Relaxed crystal structures

ZnGa2Se4 (I-42m), relaxed in HSE06:
{"group": "I-42m", "cell": {"a": 5.474, "c": 11.362}, "sites": [["Zn", "2a", 0, 0, 0], ["Ga", "4d", 0, 0.5, 0.25], ["Se", "8i", 0.2653, 0.2653, 0.1209]]}

MgIn2Se4 (I-4), relaxed in HSE06:
{"group": "I-4", "cell": {"a": 5.906, "c": 11.65}, "sites": [["Mg", "2a", 0, 0, 0], ["In", "2b", 0, 0, 0.5], ["In", "2c", 0, 0.5, 0.25], ["Se", "8g", 0.2635, 0.2352, 0.132]]}

ZnGa2Se4 (P-42c), relaxed in HSE06:
{"group": "P-42c", "cell": {"a": 5.597, "c": 10.948}, "sites": [["Zn", "2e", 0, 0, 0], ["Ga", "2f", 0.5, 0.5, 0], ["Ga", "2d", 0, 0.5, 0.25], ["Se", "8n", 0.2617, 0.2434, 0.132]]}

Zn8Se7S (C2), relaxed in HSE06:
{"group": "C2", "cell": {"a": 12.667, "b": 5.667, "c": 11.331, "beta": 116.57}, "sites": [["S", "2a", 0, 0, 0], ["Se", "2b", 0, 0.0014, 0.5], ["Se", "4c", 0, 0.5006, 0.247], ["Se", "4c", 0.2487, 0.5007, 0.1226], ["Se", "4c", 0.2513, 0.5008, 0.6275], ["Zn", "4c", 0.1213, 0.2401, 0.94], ["Zn", "4c", 0.1213, 0.758, 0.1804], ["Zn", "4c", 0.1257, 0.2533, 0.4376], ["Zn", "4c", 0.1254, 0.7513, 0.6889]]}

Zn8Se7S (P-42m), relaxed in HSE06:
{"group": "P-42m", "cell": {"a": 5.668, "c": 11.323}, "sites": [["S", "1a", 0, 0, 0], ["Se", "1d", 0.5, 0.5, 0], ["Se", "1c", 0, 0, 0.5], ["Se", "1b", 0.5, 0.5, 0.5], ["Se", "4m", 0, 0.5, 0.2467], ["Zn", "4n", 0.2427, 0.2427, 0.1201], ["Zn", "4n", 0.2509, 0.2509, 0.6267]]}
